Relaxed structures from a DFT study of the ligand transfer O* + SF4 → O-SF3* + F*, which hands F to a top Zn atom (originally bonded to 3 O) on bare wurtzite ZnO(10-10)

They can include metastable forms and reference structures, such as a clean host or a free molecule. Learned potentials proposed many of the starting structures, and made any amorphous part.

A slab (F4O64SZn64), relaxed in r2SCAN+rVV10 with the first 64 atoms held:
133
Lattice="12.232 0 0 -5.4269 10.9622 0 0 0 27.5" pbc="T T F"
O 2.527 0.332 6
O 8.643 0.332 6
O 4.228 3.072 6
O 10.344 3.072 6
O -0.187 5.813 6
O 5.929 5.813 6
O 1.514 8.554 6
O 7.63 8.554 6
Zn 0.992 1.289 6.344
Zn 7.108 1.289 6.344
Zn 2.693 4.03 6.344
Zn 8.809 4.03 6.344
Zn -1.722 6.77 6.344
Zn 4.394 6.77 6.344
Zn -0.02 9.511 6.344
Zn 6.096 9.511 6.344
Zn 3.892 1.382 6.815
Zn 10.008 1.382 6.815
Zn -0.522 4.123 6.815
Zn 5.593 4.123 6.815
Zn 1.179 6.863 6.815
Zn 7.295 6.863 6.815
Zn -3.236 9.604 6.815
Zn 2.88 9.604 6.815
O 5.562 0.35 6.964
O 11.678 0.35 6.964
O 1.147 3.091 6.964
O 7.263 3.091 6.964
O 2.848 5.832 6.964
O 8.964 5.832 6.964
O -1.566 8.572 6.964
O 4.55 8.572 6.964
O 3.349 1.715 8.765
O 9.465 1.715 8.765
O -1.066 4.455 8.765
O 5.05 4.455 8.765
O 0.635 7.196 8.765
O 6.751 7.196 8.765
O -3.779 9.936 8.765
O 2.336 9.936 8.765
Zn 6.102 0.01 8.878
Zn 12.218 0.01 8.878
Zn 1.687 2.75 8.878
Zn 7.803 2.75 8.878
Zn 3.389 5.491 8.878
Zn 9.505 5.491 8.878
Zn -1.026 8.231 8.878
Zn 5.09 8.231 8.878
Zn 3.021 0.02 9.675
Zn 9.136 0.02 9.675
Zn 4.722 2.76 9.675
Zn 10.838 2.76 9.675
Zn 0.307 5.501 9.675
Zn 6.423 5.501 9.675
Zn 2.008 8.242 9.675
Zn 8.124 8.242 9.675
O 0.285 1.722 9.758
O 6.401 1.722 9.758
O 1.986 4.463 9.758
O 8.102 4.463 9.758
O -2.428 7.203 9.758
O 3.688 7.203 9.758
O -0.727 9.944 9.758
O 5.389 9.944 9.758
O 8.617 0.346 11.56
O 2.502 0.356 11.564
Zn 0.817 1.377 11.628
Zn 6.938 1.39 11.638
O 4.199 3.088 11.555
O 10.312 3.089 11.559
Zn 2.537 4.129 11.619
Zn 8.629 4.128 11.639
O -0.223 5.837 11.558
O 5.888 5.816 11.566
Zn -1.904 6.876 11.64
Zn 4.223 6.875 11.637
O 1.483 8.557 11.567
O 7.596 8.573 11.563
Zn -0.192 9.609 11.637
Zn 5.918 9.62 11.646
Zn -0.533 4.134 12.443
Zn 7.287 6.855 12.441
Zn -3.234 9.606 12.445
Zn 2.877 9.601 12.446
O 5.571 0.336 12.541
Zn 3.922 1.382 12.461
Zn 10.007 1.382 12.451
O 1.138 3.1 12.517
O 7.265 3.081 12.547
Zn 5.593 4.095 12.477
O 8.956 5.826 12.543
Zn 1.167 6.853 12.463
O -1.569 8.568 12.549
O 11.679 0.352 12.567
O 2.836 5.82 12.551
O 4.546 8.567 12.555
O 3.352 1.716 14.341
O 9.443 1.721 14.357
Zn 1.66 2.67 14.367
O -1.053 4.438 14.351
O 5.041 4.446 14.364
Zn 3.438 5.545 14.432
O 0.659 7.174 14.385
O 6.765 7.195 14.361
O -3.772 9.93 14.366
O 2.324 9.958 14.352
Zn 12.223 0.011 14.522
Zn 6.081 0.055 14.501
Zn 7.75 2.747 14.506
Zn 9.489 5.47 14.481
Zn -1.014 8.242 14.487
Zn 5.105 8.246 14.505
Zn -1.253 2.647 14.993
Zn 6.584 5.386 14.981
Zn -3.901 8.116 14.97
Zn 2.177 8.171 14.991
Zn -2.221 10.885 14.976
Zn 3.873 10.882 14.98
Zn 0.325 5.472 15.16
O 0.316 1.726 15.322
O 6.38 1.731 15.32
Zn 4.794 2.707 15.259
O 2.023 4.416 15.283
O 8.13 4.438 15.31
O -2.359 7.155 15.293
O 3.716 7.203 15.299
O -0.686 9.921 15.309
O 5.416 9.938 15.325
F 3.757 3.247 16.927
S 2.043 3.991 17.1
F 0.49 4.959 17.171
F 2.801 5.357 17.282
F 2.076 3.859 18.739

A slab (F4O64SZn64), relaxed in r2SCAN+rVV10 with the first 64 atoms held:
133
Lattice="12.232 0 0 -5.4269 10.9622 0 0 0 27.5" pbc="T T F"
O 2.527 0.332 6
O 8.643 0.332 6
O 4.228 3.072 6
O 10.344 3.072 6
O -0.187 5.813 6
O 5.929 5.813 6
O 1.514 8.554 6
O 7.63 8.554 6
Zn 0.992 1.289 6.344
Zn 7.108 1.289 6.344
Zn 2.693 4.03 6.344
Zn 8.809 4.03 6.344
Zn -1.722 6.77 6.344
Zn 4.394 6.77 6.344
Zn -0.02 9.511 6.344
Zn 6.096 9.511 6.344
Zn 3.892 1.382 6.815
Zn 10.008 1.382 6.815
Zn -0.522 4.123 6.815
Zn 5.593 4.123 6.815
Zn 1.179 6.863 6.815
Zn 7.295 6.863 6.815
Zn -3.236 9.604 6.815
Zn 2.88 9.604 6.815
O 5.562 0.35 6.964
O 11.678 0.35 6.964
O 1.147 3.091 6.964
O 7.263 3.091 6.964
O 2.848 5.832 6.964
O 8.964 5.832 6.964
O -1.566 8.572 6.964
O 4.55 8.572 6.964
O 3.349 1.715 8.765
O 9.465 1.715 8.765
O -1.066 4.455 8.765
O 5.05 4.455 8.765
O 0.635 7.196 8.765
O 6.751 7.196 8.765
O -3.779 9.936 8.765
O 2.336 9.936 8.765
Zn 6.102 0.01 8.878
Zn 12.218 0.01 8.878
Zn 1.687 2.75 8.878
Zn 7.803 2.75 8.878
Zn 3.389 5.491 8.878
Zn 9.505 5.491 8.878
Zn -1.026 8.231 8.878
Zn 5.09 8.231 8.878
Zn 3.021 0.02 9.675
Zn 9.136 0.02 9.675
Zn 4.722 2.76 9.675
Zn 10.838 2.76 9.675
Zn 0.307 5.501 9.675
Zn 6.423 5.501 9.675
Zn 2.008 8.242 9.675
Zn 8.124 8.242 9.675
O 0.285 1.722 9.758
O 6.401 1.722 9.758
O 1.986 4.463 9.758
O 8.102 4.463 9.758
O -2.428 7.203 9.758
O 3.688 7.203 9.758
O -0.727 9.944 9.758
O 5.389 9.944 9.758
O 5.87 5.827 11.528
O 7.621 8.57 11.543
O 2.524 0.298 11.603
O 8.611 0.39 11.567
Zn 0.853 1.362 11.637
Zn 6.909 1.389 11.619
O 4.231 3.097 11.598
O 10.33 3.07 11.557
Zn 2.532 4.116 11.624
Zn 8.668 4.102 11.599
O -0.221 5.813 11.574
Zn -1.881 6.884 11.629
Zn 4.217 6.885 11.629
O 1.45 8.582 11.556
Zn 5.951 9.605 11.619
Zn -0.238 9.626 11.661
Zn 7.306 6.831 12.399
Zn 2.821 9.645 12.434
Zn 3.897 1.38 12.484
Zn 10.078 1.358 12.456
O 1.17 3.068 12.541
O 7.234 3.129 12.506
Zn -0.504 4.081 12.468
Zn 5.576 4.204 12.544
O 2.823 5.838 12.519
O 8.972 5.785 12.523
Zn 1.147 6.882 12.459
O 4.488 8.619 12.47
O 5.581 0.349 12.595
O 11.717 0.317 12.558
O -1.565 8.545 12.597
Zn -3.267 9.553 12.567
O 6.724 7.207 14.166
O 9.469 1.74 14.327
Zn 7.741 2.562 14.26
O -1.101 4.453 14.342
Zn 5.16 8.367 14.32
O 3.366 1.718 14.407
Zn 3.327 5.417 14.398
Zn -2.635 5.639 14.36
O 0.693 7.22 14.409
O 2.346 9.89 14.394
Zn 0.003 0.02 14.535
Zn 1.658 2.736 14.501
O 5.105 4.518 14.467
O -3.812 9.84 14.478
Zn -1.046 8.239 14.573
Zn 0.664 10.945 14.557
Zn 4.887 2.708 15.037
Zn 0.431 5.398 14.979
Zn 2.334 8.054 14.981
Zn -2.295 10.86 15.016
Zn 3.865 10.916 14.978
O 3.93 7.088 15.235
O 0.278 1.727 15.3
O 6.447 1.725 15.341
Zn -1.302 2.711 15.277
O 1.983 4.447 15.302
O -2.442 7.195 15.347
Zn 8.081 8.04 15.337
O 5.391 9.956 15.312
O -0.723 9.944 15.358
O 8.149 4.346 15.47
Zn 5.846 6.052 15.505
F 6.899 7.173 16.71
F 9.93 3.297 16.872
S 8.047 3.914 16.892
F 6.435 4.485 17.098
F 8.592 5.123 17.705

A slab (F4O64SZn64), relaxed in r2SCAN+rVV10 with the first 64 atoms held:
133
Lattice="12.232 0 0 -5.4269 10.9622 0 0 0 27.5" pbc="T T F"
O 2.527 0.332 6
O 8.643 0.332 6
O 4.228 3.072 6
O 10.344 3.072 6
O -0.187 5.813 6
O 5.929 5.813 6
O 1.514 8.554 6
O 7.63 8.554 6
Zn 0.992 1.289 6.344
Zn 7.108 1.289 6.344
Zn 2.693 4.03 6.344
Zn 8.809 4.03 6.344
Zn -1.722 6.77 6.344
Zn 4.394 6.77 6.344
Zn -0.02 9.511 6.344
Zn 6.096 9.511 6.344
Zn 3.892 1.382 6.815
Zn 10.008 1.382 6.815
Zn -0.522 4.123 6.815
Zn 5.593 4.123 6.815
Zn 1.179 6.863 6.815
Zn 7.295 6.863 6.815
Zn -3.236 9.604 6.815
Zn 2.88 9.604 6.815
O 5.562 0.35 6.964
O 11.678 0.35 6.964
O 1.147 3.091 6.964
O 7.263 3.091 6.964
O 2.848 5.832 6.964
O 8.964 5.832 6.964
O -1.566 8.572 6.964
O 4.55 8.572 6.964
O 3.349 1.715 8.765
O 9.465 1.715 8.765
O -1.066 4.455 8.765
O 5.05 4.455 8.765
O 0.635 7.196 8.765
O 6.751 7.196 8.765
O -3.779 9.936 8.765
O 2.336 9.936 8.765
Zn 6.102 0.01 8.878
Zn 12.218 0.01 8.878
Zn 1.687 2.75 8.878
Zn 7.803 2.75 8.878
Zn 3.389 5.491 8.878
Zn 9.505 5.491 8.878
Zn -1.026 8.231 8.878
Zn 5.09 8.231 8.878
Zn 3.021 0.02 9.675
Zn 9.136 0.02 9.675
Zn 4.722 2.76 9.675
Zn 10.838 2.76 9.675
Zn 0.307 5.501 9.675
Zn 6.423 5.501 9.675
Zn 2.008 8.242 9.675
Zn 8.124 8.242 9.675
O 0.285 1.722 9.758
O 6.401 1.722 9.758
O 1.986 4.463 9.758
O 8.102 4.463 9.758
O -2.428 7.203 9.758
O 3.688 7.203 9.758
O -0.727 9.944 9.758
O 5.389 9.944 9.758
O 2.484 0.357 11.539
O 8.578 0.351 11.548
O 7.598 8.55 11.535
Zn 0.819 1.397 11.624
Zn 6.907 1.398 11.629
O 4.172 3.062 11.586
O 10.32 3.093 11.556
Zn 8.655 4.15 11.619
O -0.187 5.794 11.58
O 5.915 5.873 11.595
Zn -1.873 6.832 11.636
Zn 4.215 6.882 11.631
O 1.536 8.571 11.586
Zn -0.162 9.589 11.612
Zn 5.957 9.604 11.613
Zn 2.497 4.121 11.652
Zn 9.958 1.382 12.45
Zn 5.539 4.156 12.438
Zn -3.164 9.552 12.377
O 5.52 0.353 12.502
O 11.626 0.355 12.515
Zn 3.82 1.36 12.535
O 7.215 3.128 12.469
Zn -0.522 4.091 12.496
Zn 1.194 6.857 12.465
Zn 7.347 6.893 12.524
O -1.511 8.527 12.513
Zn 2.886 9.657 12.526
O 1.157 3.054 12.609
O 2.874 5.815 12.574
O 8.975 5.816 12.563
O 4.556 8.604 12.562
O -3.817 9.93 14.136
Zn 0.154 0.154 14.296
O 9.422 1.785 14.286
Zn 7.811 2.935 14.331
O -1.09 4.435 14.397
O 5.091 4.38 14.416
O 0.64 7.197 14.371
O 6.815 7.288 14.443
Zn 5.066 8.08 14.358
O 2.329 9.954 14.422
Zn 0.514 10.862 14.375
O 3.386 1.622 14.502
Zn 3.394 5.432 14.526
Zn 9.489 5.536 14.533
Zn -1.07 8.228 14.494
Zn 1.728 2.721 14.579
Zn 4.999 2.533 14.992
Zn -1.29 2.624 15.049
Zn 0.453 5.391 14.987
Zn 6.572 5.483 15.017
Zn 2.175 8.145 15.006
O 6.63 1.582 15.201
O 0.284 1.693 15.35
O 1.998 4.44 15.342
O 8.095 4.491 15.343
O -2.435 7.211 15.313
O 3.726 7.165 15.306
Zn -3.925 8.352 15.338
O -0.772 9.916 15.318
Zn -2.453 10.777 15.345
Zn 8.413 0.528 15.411
O 5.497 9.851 15.536
F -3.646 9.865 16.662
F 9.556 0.61 16.909
S 5.51 9.88 17.016
F 6.307 8.489 17.29
F 4.157 9.182 17.432

A slab (F4O64SZn64), relaxed in r2SCAN+rVV10 with the first 64 atoms held:
133
Lattice="12.232 0 0 -5.4269 10.9622 0 0 0 27.5" pbc="T T F"
O 2.527 0.332 6
O 8.643 0.332 6
O 4.228 3.072 6
O 10.344 3.072 6
O -0.187 5.813 6
O 5.929 5.813 6
O 1.514 8.554 6
O 7.63 8.554 6
Zn 0.992 1.289 6.344
Zn 7.108 1.289 6.344
Zn 2.693 4.03 6.344
Zn 8.809 4.03 6.344
Zn -1.722 6.77 6.344
Zn 4.394 6.77 6.344
Zn -0.02 9.511 6.344
Zn 6.096 9.511 6.344
Zn 3.892 1.382 6.815
Zn 10.008 1.382 6.815
Zn -0.522 4.123 6.815
Zn 5.593 4.123 6.815
Zn 1.179 6.863 6.815
Zn 7.295 6.863 6.815
Zn -3.236 9.604 6.815
Zn 2.88 9.604 6.815
O 5.562 0.35 6.964
O 11.678 0.35 6.964
O 1.147 3.091 6.964
O 7.263 3.091 6.964
O 2.848 5.832 6.964
O 8.964 5.832 6.964
O -1.566 8.572 6.964
O 4.55 8.572 6.964
O 3.349 1.715 8.765
O 9.465 1.715 8.765
O -1.066 4.455 8.765
O 5.05 4.455 8.765
O 0.635 7.196 8.765
O 6.751 7.196 8.765
O -3.779 9.936 8.765
O 2.336 9.936 8.765
Zn 6.102 0.01 8.878
Zn 12.218 0.01 8.878
Zn 1.687 2.75 8.878
Zn 7.803 2.75 8.878
Zn 3.389 5.491 8.878
Zn 9.505 5.491 8.878
Zn -1.026 8.231 8.878
Zn 5.09 8.231 8.878
Zn 3.021 0.02 9.675
Zn 9.136 0.02 9.675
Zn 4.722 2.76 9.675
Zn 10.838 2.76 9.675
Zn 0.307 5.501 9.675
Zn 6.423 5.501 9.675
Zn 2.008 8.242 9.675
Zn 8.124 8.242 9.675
O 0.285 1.722 9.758
O 6.401 1.722 9.758
O 1.986 4.463 9.758
O 8.102 4.463 9.758
O -2.428 7.203 9.758
O 3.688 7.203 9.758
O -0.727 9.944 9.758
O 5.389 9.944 9.758
O 2.51 0.354 11.536
O 10.289 3.105 11.549
O 7.585 8.585 11.54
O 8.627 0.348 11.569
Zn 0.833 1.348 11.613
Zn 6.932 1.362 11.617
O 4.173 3.051 11.594
Zn 2.521 4.132 11.621
Zn 8.614 4.146 11.626
O -0.197 5.795 11.574
O 5.905 5.856 11.587
Zn -1.862 6.863 11.613
O 1.526 8.556 11.574
Zn -0.155 9.606 11.635
Zn 5.916 9.62 11.635
Zn 4.215 6.887 11.656
Zn 5.543 4.145 12.446
Zn -3.17 9.565 12.402
Zn 3.889 1.311 12.52
Zn 9.992 1.429 12.488
O 1.117 3.064 12.528
O 7.21 3.099 12.479
Zn -0.567 4.095 12.493
O 8.927 5.863 12.475
Zn 1.189 6.848 12.464
Zn 7.272 6.939 12.525
O -1.513 8.538 12.518
Zn 2.909 9.607 12.479
O 5.58 0.336 12.555
O 11.65 0.386 12.551
O 2.865 5.797 12.588
O 4.581 8.564 12.605
O -3.788 9.983 14.165
Zn 7.652 2.656 14.342
Zn 1.824 2.838 14.303
Zn -2.707 5.686 14.34
O 3.302 1.62 14.432
O 9.419 1.732 14.355
O 5.127 4.445 14.423
O -1.082 4.483 14.363
O 0.645 7.197 14.368
O 2.336 9.956 14.378
Zn 6.748 10.778 14.356
Zn 3.425 5.483 14.548
O 6.857 7.204 14.495
Zn -1.041 8.276 14.501
Zn 0.623 10.961 14.523
Zn 5.136 8.194 14.574
Zn 4.814 2.623 15.02
Zn 0.458 5.401 14.991
Zn 6.741 5.358 14.986
Zn 2.184 8.152 14.982
Zn 3.866 10.921 15.018
O 8.323 4.328 15.181
O 6.384 1.704 15.344
O 2.003 4.412 15.332
O -2.409 7.235 15.305
O 3.716 7.182 15.341
O 5.401 9.944 15.349
O -0.737 9.951 15.311
Zn 10.072 3.241 15.412
Zn -3.929 8.357 15.351
Zn -2.426 10.776 15.381
O 0.42 1.709 15.549
F -3.561 9.749 16.694
S 0.593 2.034 16.987
F 10.785 2.707 17.059
F 2.144 1.516 17.175
F 0.018 0.795 17.729

A slab (F4O64SZn64), relaxed in r2SCAN+rVV10 with the first 64 atoms held:
133
Lattice="12.232 0 0 -5.4269 10.9622 0 0 0 27.5" pbc="T T F"
O 2.527 0.332 6
O 8.643 0.332 6
O 4.228 3.072 6
O 10.344 3.072 6
O -0.187 5.813 6
O 5.929 5.813 6
O 1.514 8.554 6
O 7.63 8.554 6
Zn 0.992 1.289 6.344
Zn 7.108 1.289 6.344
Zn 2.693 4.03 6.344
Zn 8.809 4.03 6.344
Zn -1.722 6.77 6.344
Zn 4.394 6.77 6.344
Zn -0.02 9.511 6.344
Zn 6.096 9.511 6.344
Zn 3.892 1.382 6.815
Zn 10.008 1.382 6.815
Zn -0.522 4.123 6.815
Zn 5.593 4.123 6.815
Zn 1.179 6.863 6.815
Zn 7.295 6.863 6.815
Zn -3.236 9.604 6.815
Zn 2.88 9.604 6.815
O 5.562 0.35 6.964
O 11.678 0.35 6.964
O 1.147 3.091 6.964
O 7.263 3.091 6.964
O 2.848 5.832 6.964
O 8.964 5.832 6.964
O -1.566 8.572 6.964
O 4.55 8.572 6.964
O 3.349 1.715 8.765
O 9.465 1.715 8.765
O -1.066 4.455 8.765
O 5.05 4.455 8.765
O 0.635 7.196 8.765
O 6.751 7.196 8.765
O -3.779 9.936 8.765
O 2.336 9.936 8.765
Zn 6.102 0.01 8.878
Zn 12.218 0.01 8.878
Zn 1.687 2.75 8.878
Zn 7.803 2.75 8.878
Zn 3.389 5.491 8.878
Zn 9.505 5.491 8.878
Zn -1.026 8.231 8.878
Zn 5.09 8.231 8.878
Zn 3.021 0.02 9.675
Zn 9.136 0.02 9.675
Zn 4.722 2.76 9.675
Zn 10.838 2.76 9.675
Zn 0.307 5.501 9.675
Zn 6.423 5.501 9.675
Zn 2.008 8.242 9.675
Zn 8.124 8.242 9.675
O 0.285 1.722 9.758
O 6.401 1.722 9.758
O 1.986 4.463 9.758
O 8.102 4.463 9.758
O -2.428 7.203 9.758
O 3.688 7.203 9.758
O -0.727 9.944 9.758
O 5.389 9.944 9.758
O 2.493 0.373 11.537
O 7.581 8.549 11.534
O 8.58 0.347 11.555
Zn 0.804 1.389 11.641
Zn 6.909 1.396 11.643
O 4.204 3.067 11.589
O 10.297 3.109 11.554
Zn 2.53 4.126 11.635
O -0.21 5.829 11.568
O 5.937 5.842 11.592
Zn -1.906 6.841 11.624
Zn 4.25 6.87 11.638
O 1.498 8.567 11.56
Zn -0.16 9.616 11.609
Zn 5.925 9.608 11.638
Zn 8.612 4.148 11.654
Zn 9.97 1.399 12.431
Zn 1.206 6.851 12.438
Zn -3.233 9.593 12.369
Zn 2.91 9.588 12.44
O 11.627 0.366 12.51
Zn 3.849 1.366 12.506
O 1.15 3.087 12.548
Zn -0.527 4.114 12.45
Zn 5.598 4.129 12.46
O 2.866 5.823 12.544
Zn 7.314 6.905 12.548
O -1.549 8.573 12.488
O 5.527 0.334 12.57
O 7.253 3.075 12.568
O 8.963 5.831 12.572
O 4.565 8.558 12.569
O -3.823 9.925 14.163
O 0.634 7.225 14.35
Zn -1.101 8.141 14.332
O 2.302 9.944 14.33
Zn 6.102 0.056 14.44
O 9.458 1.729 14.355
O -1.073 4.449 14.365
O 5.07 4.459 14.385
Zn 6.755 10.936 14.431
O 3.359 1.643 14.454
Zn 1.697 2.763 14.484
Zn 7.784 2.76 14.526
Zn 3.397 5.502 14.495
Zn 9.476 5.507 14.534
O 6.843 7.267 14.475
Zn 5.128 8.232 14.528
Zn -1.195 2.629 14.964
Zn 4.88 2.669 15.022
Zn 0.469 5.408 14.96
Zn 6.599 5.456 15.014
Zn 2.196 8.147 15.003
Zn 3.848 10.888 14.968
Zn 2.802 0.003 15.265
O 0.35 1.66 15.264
O 6.415 1.685 15.343
O 8.113 4.444 15.335
O 2.015 4.455 15.29
O -2.384 7.195 15.318
O 3.732 7.188 15.312
Zn -3.898 8.327 15.296
O 5.387 9.948 15.313
O -0.743 9.891 15.384
F -3.227 9.79 16.69
F 0.962 9.296 16.863
S -0.653 9.4 17.027
F -0.763 10.925 17.431
F -0.379 9.111 18.657
